Relaxed structures: Pnnm RuAs2(010) on I-42d CuGaS2(101)

4 cells of RuAs2(010) on 2 of CuGaS2(101), with [100] along [010]; the film is strained by −2.0% and −2.2% in the plane and +0.9% along its normal. The learned potential PET-MAD placed the film on the substrate, for up to three pairs of terminations. DFT then relaxed up to 6 Å on each side of the interface, with the rest of the substrate held and the rest of the film rigid, and the same atoms of each slab alone.

The interface (64 As, 20 Cu, 20 Ga, 32 Ru and 40 S atoms), relaxed in r2SCAN+rVV10:
176
Lattice="5.3055 0 0 0 11.7306 0 0 0 61.44" pbc="T T F"
S 3.98 5.031 6.8
S 1.327 10.896 6.8
S 1.266 2.735 7.787
S 3.919 8.601 7.787
Ga 2.272 0.771 7.925
Ga 4.925 6.636 7.925
Ga 2.645 4.394 8.479
Ga 5.298 10.259 8.479
S 4.054 0.371 9.208
S 1.401 6.236 9.208
Cu 0.099 2.175 9.668
Cu 2.752 8.04 9.668
S 3.967 3.873 10.31
S 1.314 9.738 10.31
Cu 5.272 5.646 10.891
Cu 2.62 11.511 10.891
S 1.327 1.569 11.502
S 3.98 7.435 11.502
Ga 2.653 3.332 12.092
Ga 0 9.197 12.092
S 1.324 5.098 12.683
S 3.977 10.964 12.683
Ga 0 0.999 13.275
Ga 2.653 6.865 13.275
S 3.979 2.767 13.868
S 1.326 8.632 13.868
Cu 0 4.532 14.458
Cu 2.653 10.397 14.458
S 1.329 0.433 15.049
S 3.982 6.298 15.049
Cu 2.653 2.199 15.641
Cu 0 8.065 15.641
S 1.326 3.964 16.23
S 3.979 9.83 16.23
Ga 2.653 5.732 16.824
Ga 0 11.597 16.824
S 3.977 1.633 17.415
S 1.324 7.498 17.415
Ga 0 3.399 18.007
Ga 2.653 9.264 18.007
S 3.979 5.166 18.6
S 1.326 11.032 18.6
Cu 2.653 1.066 19.189
Cu 0 6.931 19.189
S 1.329 2.832 19.781
S 3.982 8.698 19.781
Cu 2.653 4.599 20.372
Cu 0 10.464 20.372
S 3.979 0.499 20.962
S 1.326 6.364 20.962
Ga 0 2.266 21.555
Ga 2.653 8.131 21.555
S 3.977 4.032 22.147
S 1.324 9.898 22.147
Ga 0 5.798 22.739
Ga 2.653 11.664 22.739
S 1.326 1.701 23.332
S 3.979 7.566 23.332
Cu 2.653 3.466 23.921
Cu 0 9.331 23.921
S 1.325 5.238 24.487
S 3.991 11.104 24.498
Cu 0.033 1.12 25.122
Cu 2.662 6.983 25.122
S 3.973 2.842 25.703
S 1.331 8.772 25.652
Ga 5.275 4.634 26.217
Ga 2.637 10.564 26.257
S 1.332 0.565 26.913
S 3.927 6.377 26.934
Ga 5.154 8.264 27.329
Ga 2.803 2.213 27.601
S 1.426 4.088 27.874
S 4.003 10.092 28.034
Cu 2.409 5.98 28.638
Cu 0.375 11.658 28.934
S 1.149 7.789 29.076
Cu 0.354 2.899 29.337
S 4.03 1.508 29.422
Cu 2.27 9.73 29.461
As 1.835 5.47 31.029
As 1.638 11.472 31.003
As 1.648 2.748 31.239
As 1.746 8.418 31.409
Ru 3.385 1.21 31.947
Ru 3.418 9.997 32.018
Ru 3.491 4.101 32.15
Ru 3.469 6.967 32.106
As 5.281 5.547 32.819
As 5.204 11.458 32.764
As 5.213 2.604 32.888
As 5.119 8.528 32.879
As 2.59 1.16 34.214
As 2.596 9.992 34.245
As 2.617 4.077 34.303
As 2.62 7.012 34.295
Ru 0.832 2.611 35.12
Ru 0.857 5.559 35.103
Ru 0.842 8.507 35.086
Ru 0.829 11.431 35.074
As 4.37 1.156 35.93
As 4.389 9.969 35.941
As 4.407 4.096 35.967
As 4.41 7.021 35.959
As 1.723 2.634 37.374
As 1.723 5.566 37.374
As 1.723 8.499 37.374
As 1.723 11.432 37.374
Ru 3.489 1.157 38.22
Ru 3.489 4.089 38.22
Ru 3.489 7.022 38.22
Ru 3.489 9.954 38.22
As 5.254 2.621 39.065
As 5.254 5.554 39.065
As 5.254 8.487 39.065
As 5.254 11.419 39.065
As 2.599 1.155 40.496
As 2.599 4.088 40.496
As 2.599 7.02 40.496
As 2.599 9.953 40.496
Ru 0.834 2.62 41.343
Ru 0.834 5.553 41.343
Ru 0.834 8.486 41.343
Ru 0.834 11.418 41.343
As 4.373 1.161 42.187
As 4.373 4.094 42.187
As 4.373 7.027 42.187
As 4.373 9.959 42.187
As 1.723 2.634 43.621
As 1.723 5.566 43.621
As 1.723 8.499 43.621
As 1.723 11.432 43.621
Ru 3.489 1.157 44.467
Ru 3.489 4.089 44.467
Ru 3.489 7.022 44.467
Ru 3.489 9.954 44.467
As 5.254 2.621 45.312
As 5.254 5.554 45.312
As 5.254 8.487 45.312
As 5.254 11.419 45.312
As 2.599 1.155 46.744
As 2.599 4.088 46.744
As 2.599 7.02 46.744
As 2.599 9.953 46.744
Ru 0.834 2.62 47.59
Ru 0.834 5.553 47.59
Ru 0.834 8.486 47.59
Ru 0.834 11.418 47.59
As 4.373 1.161 48.435
As 4.373 4.094 48.435
As 4.373 7.027 48.435
As 4.373 9.959 48.435
As 1.732 2.625 49.856
As 1.732 5.558 49.856
As 1.732 8.491 49.856
As 1.732 11.423 49.856
Ru 3.478 1.157 50.7
Ru 3.478 4.09 50.7
Ru 3.478 7.023 50.7
Ru 3.478 9.955 50.7
As 5.241 2.624 51.536
As 5.241 5.557 51.536
As 5.241 8.49 51.536
As 5.241 11.422 51.536
As 2.569 1.159 52.984
As 2.569 4.091 52.984
As 2.569 7.024 52.984
As 2.569 9.957 52.984
Ru 0.767 2.622 53.717
Ru 0.767 5.554 53.717
Ru 0.767 8.487 53.717
Ru 0.767 11.42 53.717
As 4.331 1.162 54.712
As 4.331 4.094 54.712
As 4.331 7.027 54.712
As 4.331 9.96 54.712

The strained slab of Pnnm RuAs2(010) alone (64 As and 32 Ru atoms), relaxed in r2SCAN+rVV10:
96
Lattice="5.3055 0 0 0 11.7306 0 0 0 38.4" pbc="T T F"
As 1.683 2.629 7.351
As 1.683 5.561 7.351
As 1.683 8.494 7.351
As 1.683 11.427 7.351
Ru 3.405 1.163 8.395
Ru 3.405 4.095 8.395
Ru 3.405 7.028 8.395
Ru 3.405 9.96 8.395
As 5.234 2.629 9.094
As 5.234 5.561 9.095
As 5.234 8.494 9.094
As 5.234 11.427 9.095
As 2.577 1.163 10.556
As 2.577 4.095 10.556
As 2.577 7.028 10.556
As 2.577 9.96 10.556
Ru 0.818 2.629 11.398
Ru 0.818 5.562 11.398
Ru 0.818 8.495 11.398
Ru 0.818 11.427 11.398
As 4.375 1.162 12.241
As 4.374 4.095 12.241
As 4.374 7.027 12.241
As 4.374 9.96 12.241
As 1.702 2.635 13.671
As 1.702 5.568 13.671
As 1.702 8.5 13.671
As 1.702 11.433 13.671
Ru 3.468 1.158 14.517
Ru 3.468 4.09 14.517
Ru 3.468 7.023 14.517
Ru 3.468 9.956 14.517
As 5.233 2.622 15.361
As 5.233 5.555 15.361
As 5.233 8.488 15.361
As 5.233 11.42 15.361
As 2.578 1.156 16.793
As 2.578 4.089 16.793
As 2.578 7.021 16.793
As 2.578 9.954 16.793
Ru 0.814 2.621 17.64
Ru 0.814 5.554 17.64
Ru 0.814 8.487 17.64
Ru 0.814 11.419 17.64
As 4.352 1.162 18.484
As 4.352 4.095 18.484
As 4.352 7.028 18.484
As 4.352 9.96 18.484
As 1.702 2.635 19.918
As 1.702 5.568 19.918
As 1.702 8.5 19.918
As 1.702 11.433 19.918
Ru 3.468 1.158 20.764
Ru 3.468 4.09 20.764
Ru 3.468 7.023 20.764
Ru 3.468 9.956 20.764
As 5.233 2.622 21.609
As 5.233 5.555 21.609
As 5.233 8.488 21.609
As 5.233 11.42 21.609
As 2.578 1.156 23.041
As 2.578 4.089 23.041
As 2.578 7.021 23.041
As 2.578 9.954 23.041
Ru 0.814 2.621 23.887
Ru 0.814 5.554 23.887
Ru 0.814 8.487 23.887
Ru 0.814 11.419 23.887
As 4.352 1.162 24.732
As 4.352 4.095 24.732
As 4.352 7.028 24.732
As 4.352 9.96 24.732
As 1.712 2.627 26.152
As 1.712 5.559 26.152
As 1.712 8.492 26.152
As 1.712 11.424 26.152
Ru 3.458 1.158 26.997
Ru 3.458 4.091 26.997
Ru 3.458 7.024 26.997
Ru 3.458 9.956 26.997
As 5.221 2.626 27.833
As 5.221 5.558 27.833
As 5.221 8.491 27.833
As 5.221 11.424 27.833
As 2.548 1.16 29.281
As 2.548 4.092 29.281
As 2.548 7.025 29.281
As 2.548 9.958 29.281
Ru 0.746 2.623 30.014
Ru 0.746 5.556 30.014
Ru 0.746 8.488 30.014
Ru 0.746 11.421 30.014
As 4.31 1.163 31.009
As 4.31 4.096 31.009
As 4.31 7.028 31.009
As 4.31 9.961 31.009

The interface (64 As, 20 Cu, 20 Ga, 32 Ru and 40 S atoms), relaxed in r2SCAN+rVV10:
176
Lattice="5.3055 0 0 0 11.7306 0 0 0 61.44" pbc="T T F"
S 3.659 1.563 6.894
S 1.006 7.428 6.894
Cu 5.232 0.267 7.448
Cu 2.58 6.132 7.448
Cu 5.001 2.854 8.1
Cu 2.348 8.719 8.1
S 4.074 4.95 8.4
S 1.421 10.816 8.4
Ga 2.738 0.956 8.851
Ga 0.085 6.821 8.851
S 1.361 2.685 9.556
S 4.013 8.55 9.556
Ga 2.645 4.486 10.146
Ga 5.298 10.351 10.146
S 3.971 0.38 10.73
S 1.318 6.245 10.73
Cu 0.001 2.138 11.308
Cu 2.654 8.004 11.308
S 3.982 3.899 11.907
S 1.329 9.764 11.907
Cu 0 5.665 12.498
Cu 2.653 11.53 12.498
S 1.326 1.565 13.088
S 3.979 7.43 13.088
Ga 2.653 3.332 13.681
Ga 0 9.197 13.681
S 1.324 5.098 14.273
S 3.977 10.964 14.273
Ga 0 0.999 14.864
Ga 2.653 6.865 14.864
S 3.979 2.767 15.458
S 1.326 8.632 15.458
Cu 0 4.532 16.047
Cu 2.653 10.397 16.047
S 1.329 0.433 16.639
S 3.982 6.298 16.639
Cu 2.653 2.199 17.23
Cu 0 8.065 17.23
S 1.326 3.964 17.82
S 3.979 9.83 17.82
Ga 2.653 5.732 18.413
Ga 0 11.597 18.413
S 3.977 1.633 19.005
S 1.324 7.498 19.005
Ga 0 3.399 19.596
Ga 2.653 9.264 19.596
S 3.979 5.166 20.19
S 1.326 11.032 20.19
Cu 2.653 1.066 20.779
Cu 0 6.931 20.779
S 1.329 2.832 21.371
S 3.982 8.698 21.371
Cu 2.653 4.599 21.962
Cu 0 10.464 21.962
S 3.979 0.499 22.552
S 1.326 6.364 22.552
Ga 0 2.266 23.145
Ga 2.653 8.131 23.145
S 3.977 4.032 23.737
S 1.324 9.898 23.737
Ga 5.304 5.801 24.311
Ga 2.674 11.653 24.348
S 1.321 1.665 24.942
S 3.964 7.55 24.917
Cu 2.655 3.426 25.513
Cu 5.235 9.356 25.46
S 1.341 5.216 26.043
S 3.971 11.114 26.169
Cu 2.676 6.938 26.718
Cu 0.103 1.123 26.809
S 1.305 8.724 27.155
S 4.005 2.855 27.261
Ga 5.26 4.666 27.77
Ga 2.552 10.481 27.878
S 3.95 6.372 28.497
S 1.452 0.64 28.578
Ga 0.048 8.165 28.954
S 1.591 4.11 29.297
Ga 3.192 2.247 29.383
S 3.655 9.678 29.681
As 0.602 0.642 30.977
As 0.704 6.753 30.997
As 0.809 9.534 31.099
As 0.53 3.764 31.249
Ru 4.18 2.047 31.66
Ru 4.238 10.909 31.826
Ru 4.229 5.425 31.894
Ru 4.227 8.168 32.005
As 2.449 0.718 32.579
As 2.55 3.709 32.637
As 2.423 6.7 32.703
As 2.471 9.572 32.81
As 5.059 2.205 34.023
As 5.059 5.186 34.081
As 5.057 11.039 34.084
As 5.055 8.111 34.168
Ru 1.514 0.769 34.908
Ru 1.522 3.683 34.901
Ru 1.511 6.638 34.954
Ru 1.516 9.585 34.987
As 3.285 2.229 35.749
As 3.265 5.16 35.773
As 3.255 8.098 35.819
As 3.279 11.047 35.783
As 0.631 0.774 37.21
As 0.631 3.706 37.21
As 0.631 6.639 37.21
As 0.631 9.572 37.21
Ru 4.171 2.229 38.056
Ru 4.171 5.162 38.056
Ru 4.171 8.094 38.056
Ru 4.171 11.027 38.056
As 2.405 0.761 38.901
As 2.405 3.694 38.901
As 2.405 6.626 38.901
As 2.405 9.559 38.901
As 5.061 2.227 40.332
As 5.061 5.16 40.332
As 5.061 8.093 40.332
As 5.061 11.025 40.332
Ru 1.519 0.76 41.179
Ru 1.519 3.692 41.179
Ru 1.519 6.625 41.179
Ru 1.519 9.558 41.179
As 3.286 2.234 42.023
As 3.286 5.166 42.023
As 3.286 8.099 42.023
As 3.286 11.032 42.023
As 0.631 0.774 43.457
As 0.631 3.706 43.457
As 0.631 6.639 43.457
As 0.631 9.572 43.457
Ru 4.171 2.229 44.303
Ru 4.171 5.162 44.303
Ru 4.171 8.094 44.303
Ru 4.171 11.027 44.303
As 2.405 0.761 45.148
As 2.405 3.694 45.148
As 2.405 6.626 45.148
As 2.405 9.559 45.148
As 5.061 2.227 46.58
As 5.061 5.16 46.58
As 5.061 8.093 46.58
As 5.061 11.025 46.58
Ru 1.519 0.76 47.426
Ru 1.519 3.692 47.426
Ru 1.519 6.625 47.426
Ru 1.519 9.558 47.426
As 3.286 2.234 48.271
As 3.286 5.166 48.271
As 3.286 8.099 48.271
As 3.286 11.032 48.271
As 0.621 0.765 49.692
As 0.621 3.698 49.692
As 0.621 6.63 49.692
As 0.621 9.563 49.692
Ru 4.181 2.23 50.536
Ru 4.181 5.162 50.536
Ru 4.181 8.095 50.536
Ru 4.181 11.028 50.536
As 2.418 0.764 51.372
As 2.418 3.697 51.372
As 2.418 6.63 51.372
As 2.418 9.562 51.372
As 5.09 2.231 52.82
As 5.09 5.164 52.82
As 5.09 8.096 52.82
As 5.09 11.029 52.82
Ru 1.587 0.761 53.553
Ru 1.587 3.694 53.553
Ru 1.587 6.627 53.553
Ru 1.587 9.559 53.553
As 3.328 2.234 54.548
As 3.328 5.167 54.548
As 3.328 8.099 54.548
As 3.328 11.032 54.548
